Relaxed crystal structures

Cr2SnSe5 (P-6m2), relaxed in r2SCAN+rVV10:
{"group": "P-6m2", "cell": {"a": 3.687, "c": 15.121}, "sites": [["Cr", "2g", 0, 0, 0.397], ["Sn", "1c", "1/3", "2/3", 0], ["Se", "1f", "2/3", "1/3", 0.5], ["Se", "2h", "1/3", "2/3", 0.3113], ["Se", "2i", "2/3", "1/3", 0.1132]]}

Cr2SnSe5 (C2/m), relaxed in r2SCAN+rVV10:
{"group": "C2/m", "cell": {"a": 6.403, "b": 18.644, "c": 5.906, "beta": 90.37}, "sites": [["Cr", "2a", 0, 0, 0], ["Cr", "4g", 0, 0.4058, 0], ["Cr", "2c", 0, 0, 0.5], ["Sn", "4g", 0, 0.2037, 0], ["Se", "4i", 0.3275, 0, 0.2469], ["Se", "8j", 0.8271, 0.0943, 0.249], ["Se", "8j", 0.3426, 0.1906, 0.2518]]}

Cr2SnSe5 (P21/m), relaxed in r2SCAN+rVV10:
{"group": "P2_1/m", "cell": {"a": 6.45, "b": 3.713, "c": 29.841, "beta": 90.49}, "sites": [["Cr", "2e", 0.2683, 0.25, 0.9948], ["Cr", "2e", 0.2418, 0.25, 0.0984], ["Cr", "2e", 0.2304, 0.25, 0.2001], ["Cr", "2e", 0.2428, 0.25, 0.8071], ["Sn", "2e", 0.2465, 0.25, 0.3932], ["Sn", "2e", 0.2537, 0.25, 0.6064], ["Se", "2e", 0.572, 0.25, 0.0491], ["Se", "2e", 0.9094, 0.25, 0.9546], ["Se", "2e", 0.9187, 0.25, 0.1454], ["Se", "2e", 0.597, 0.25, 0.854], ["Se", "2e", 0.5832, 0.25, 0.2359], ["Se", "2e", 0.9278, 0.25, 0.7581], ["Se", "2e", 0.91, 0.25, 0.3396], ["Se", "2e", 0.5878, 0.25, 0.6607], ["Se", "2e", 0.5811, 0.25, 0.4475], ["Se", "2e", 0.9177, 0.25, 0.5527]]}

Cr2SnSe5 (C2/m), relaxed in r2SCAN+rVV10:
{"group": "C2/m", "cell": {"a": 32.3, "b": 3.723, "c": 5.85, "beta": 89.3}, "sites": [["Cr", "2a", 0, 0, 0], ["Cr", "2c", 0, 0, 0.5], ["Cr", "4i", 0.5992, 0, 0.0108], ["Sn", "4i", 0.1982, 0, 0.0113], ["Se", "4i", 0.0634, 0, 0.2421], ["Se", "4i", 0.4671, 0, 0.2526], ["Se", "4i", 0.66, 0, 0.2688], ["Se", "4i", 0.8725, 0, 0.2291], ["Se", "4i", 0.2678, 0, 0.266]]}

Cr2SnSe5 (C2/m), relaxed in r2SCAN+rVV10:
{"group": "C2/m", "cell": {"a": 6.423, "b": 18.833, "c": 6.328, "beta": 108.32}, "sites": [["Cr", "2a", 0, 0, 0], ["Cr", "4g", 0, 0.4038, 0], ["Cr", "2d", 0.5, 0, 0.5], ["Sn", "4g", 0, 0.2085, 0], ["Se", "4i", 0.7307, 0, 0.2349], ["Se", "8j", 0.2536, 0.0916, 0.2401], ["Se", "8j", 0.7457, 0.1911, 0.2518]]}

Cr2SnSe5 (Cmc21), relaxed in r2SCAN+rVV10:
{"group": "Cmc2_1", "cell": {"a": 18.797, "b": 6.449, "c": 11.868}, "sites": [["Cr", "4a", 0, 0.8332, 0.994], ["Cr", "4a", 0, 0.8266, 0.248], ["Cr", "8b", 0.4032, 0.823, 0.0051], ["Sn", "8b", 0.2063, 0.827, 0.0113], ["Se", "4a", 0, 0.1497, 0.1199], ["Se", "8b", 0.0929, 0.6573, 0.1207], ["Se", "8b", 0.1912, 0.1653, 0.1345], ["Se", "4a", 0, 0.4763, 0.8845], ["Se", "8b", 0.0924, 0.0128, 0.8769], ["Se", "8b", 0.1918, 0.4925, 0.8814]]}

Cr2SnSe5 (C2/m), relaxed in r2SCAN+rVV10:
{"group": "C2/m", "cell": {"a": 6.442, "b": 18.757, "c": 12.116, "beta": 99.18}, "sites": [["Cr", "2a", 0, 0, 0], ["Cr", "2d", 0.5, 0, 0.5], ["Cr", "4i", 0.0837, 0, 0.2607], ["Cr", "8j", 0.0686, 0.4031, 0.2435], ["Sn", "8j", 0.0742, 0.2059, 0.2404], ["Se", "4i", 0.3562, 0, 0.1299], ["Se", "8j", 0.8728, 0.0917, 0.13], ["Se", "8j", 0.3741, 0.1916, 0.1166], ["Se", "4i", 0.7592, 0, 0.3628], ["Se", "8j", 0.2987, 0.0939, 0.373], ["Se", "8j", 0.777, 0.1912, 0.368]]}

Cr2SnSe5 (Pca21), relaxed in r2SCAN+rVV10:
{"group": "Pca2_1", "cell": {"a": 6.439, "b": 18.626, "c": 11.896}, "sites": [["Cr", "4a", 0.0839, 0.1422, 0.994], ["Cr", "4a", 0.077, 0.1428, 0.2481], ["Cr", "4a", 0.5772, 0.0469, 0.0044], ["Cr", "4a", 0.5726, 0.2413, 0.0045], ["Sn", "4a", 0.0768, 0.35, 0.0142], ["Sn", "4a", 0.5786, 0.4451, 0.007], ["Se", "4a", 0.4016, 0.1431, 0.1187], ["Se", "4a", 0.9083, 0.0496, 0.1213], ["Se", "4a", 0.9077, 0.236, 0.1211], ["Se", "4a", 0.4191, 0.3379, 0.1317], ["Se", "4a", 0.911, 0.4505, 0.143], ["Se", "4a", 0.7268, 0.1446, 0.8839], ["Se", "4a", 0.2618, 0.0487, 0.8775], ["Se", "4a", 0.2621, 0.2363, 0.8764], ["Se", "4a", 0.7445, 0.3374, 0.8835], ["Se", "4a", 0.2403, 0.4485, 0.8752]]}

Cr2SnSe5 (Pnna), relaxed in r2SCAN+rVV10:
{"group": "Pnna", "cell": {"a": 6.44, "b": 5.926, "c": 18.601}, "sites": [["Cr", "4c", 0.25, 0, 0.2528], ["Cr", "4c", 0.25, 0, 0.8448], ["Sn", "4c", 0.25, 0, 0.046], ["Se", "4d", 0.571, 0.25, 0.25], ["Se", "8e", 0.5763, 0.2368, 0.8432], ["Se", "8e", 0.092, 0.2523, 0.9407]]}

Cr2SnSe5 (Fddd), relaxed in r2SCAN+rVV10:
{"group": "Fddd", "origin": 1, "cell": {"a": 7.512, "b": 37.622, "c": 10.318}, "sites": [["Cr", "16f", 0, 0.2504, 0], ["Cr", "16f", 0, 0.0482, 0], ["Sn", "16f", 0, 0.1461, 0], ["Se", "16e", 0.2317, 0, 0], ["Se", "32h", 0.0076, 0.0456, 0.2439], ["Se", "32h", 0.2465, 0.0958, 0.9959]]}

Cr2ZrSe5 (Cmc21), relaxed in r2SCAN+rVV10:
{"group": "Cmc2_1", "cell": {"a": 18.354, "b": 6.409, "c": 12.073}, "sites": [["Cr", "4a", 0, 0.8301, 0.994], ["Cr", "4a", 0, 0.8213, 0.254], ["Cr", "8b", 0.4001, 0.8196, 0.0105], ["Zr", "8b", 0.2034, 0.8309, 0.0064], ["Se", "4a", 0, 0.1425, 0.1213], ["Se", "8b", 0.0938, 0.6588, 0.126], ["Se", "8b", 0.1975, 0.166, 0.1355], ["Se", "4a", 0, 0.473, 0.8932], ["Se", "8b", 0.0949, 0.0094, 0.8781], ["Se", "8b", 0.1936, 0.4914, 0.8809]]}

Cr2ZrSe5 (C2/m), relaxed in r2SCAN+rVV10:
{"group": "C2/m", "cell": {"a": 6.359, "b": 18.34, "c": 5.96, "beta": 89.87}, "sites": [["Cr", "2a", 0, 0, 0], ["Cr", "4g", 0, 0.4025, 0], ["Cr", "2c", 0, 0, 0.5], ["Zr", "4g", 0, 0.2031, 0], ["Se", "4i", 0.3288, 0, 0.2405], ["Se", "8j", 0.8277, 0.0954, 0.2539], ["Se", "8j", 0.3381, 0.194, 0.2564]]}

Cr2SnSe5 (P-1), relaxed in r2SCAN+rVV10:
{"group": "P-1", "cell": {"a": 6.468, "b": 9.877, "c": 12.379, "alpha": 74.24, "beta": 90.3, "gamma": 109.08}, "sites": [["Cr", "1a", 0, 0, 0], ["Cr", "1f", 0.5, 0, 0.5], ["Cr", "2i", 0.9494, 0.8974, 0.2642], ["Cr", "2i", 0.5585, 0.1032, 0.2369], ["Cr", "2i", 0.3742, 0.7089, 0.2501], ["Sn", "2i", 0.139, 0.3143, 0.2431], ["Sn", "2i", 0.7573, 0.5108, 0.25], ["Se", "2i", 0.2813, 0.8629, 0.3672], ["Se", "2i", 0.843, 0.0514, 0.3734], ["Se", "2i", 0.6599, 0.6619, 0.3774], ["Se", "2i", 0.4619, 0.2362, 0.3691], ["Se", "2i", 0.0857, 0.4738, 0.3743], ["Se", "2i", 0.6604, 0.9465, 0.1303], ["Se", "2i", 0.2306, 0.1362, 0.1305], ["Se", "2i", 0.0635, 0.7705, 0.131], ["Se", "2i", 0.8234, 0.3479, 0.1165], ["Se", "2i", 0.4445, 0.5645, 0.1226]]}

Cr2SnSe5 (Cmc21), relaxed in r2SCAN+U+rVV10:
{"group": "Cmc2_1", "cell": {"a": 18.797, "b": 6.461, "c": 12.014}, "sites": [["Cr", "4a", 0, 0.8327, 0.99], ["Cr", "4a", 0, 0.8263, 0.2513], ["Cr", "8b", 0.4033, 0.8226, 0.007], ["Sn", "8b", 0.2062, 0.828, 0.0133], ["Se", "4a", 0, 0.1447, 0.1193], ["Se", "8b", 0.0922, 0.6598, 0.1204], ["Se", "8b", 0.192, 0.1648, 0.1357], ["Se", "4a", 0, 0.4755, 0.8862], ["Se", "8b", 0.0939, 0.0137, 0.8778], ["Se", "8b", 0.1926, 0.4956, 0.8845]]}

Cr2SnSe5 (C2), relaxed in r2SCAN+rVV10:
{"group": "C2", "cell": {"a": 13.378, "b": 18.724, "c": 6.461, "beta": 118.37}, "sites": [["Cr", "2a", 0, 0, 0], ["Cr", "2a", 0, 0.4083, 0], ["Cr", "4c", 0.2397, 0.505, 0.7335], ["Cr", "4c", 0.2399, 0.9071, 0.7381], ["Cr", "4c", 0.2467, 0.3104, 0.7312], ["Sn", "4c", 0.2425, 0.7114, 0.7299], ["Sn", "4c", 0.2503, 0.6112, 0.2658], ["Se", "4c", 0.117, 0.6028, 0.4615], ["Se", "4c", 0.1173, 0.2145, 0.4552], ["Se", "4c", 0.122, 0.8137, 0.4445], ["Se", "4c", 0.1248, 0.0027, 0.4437], ["Se", "4c", 0.1279, 0.4075, 0.4462], ["Se", "4c", 0.1302, 0.7158, 0.9765], ["Se", "4c", 0.1305, 0.5018, 0.9672], ["Se", "4c", 0.1288, 0.098, 0.9754], ["Se", "4c", 0.1301, 0.3164, 0.9581], ["Se", "4c", 0.1343, 0.9087, 0.9811]]}
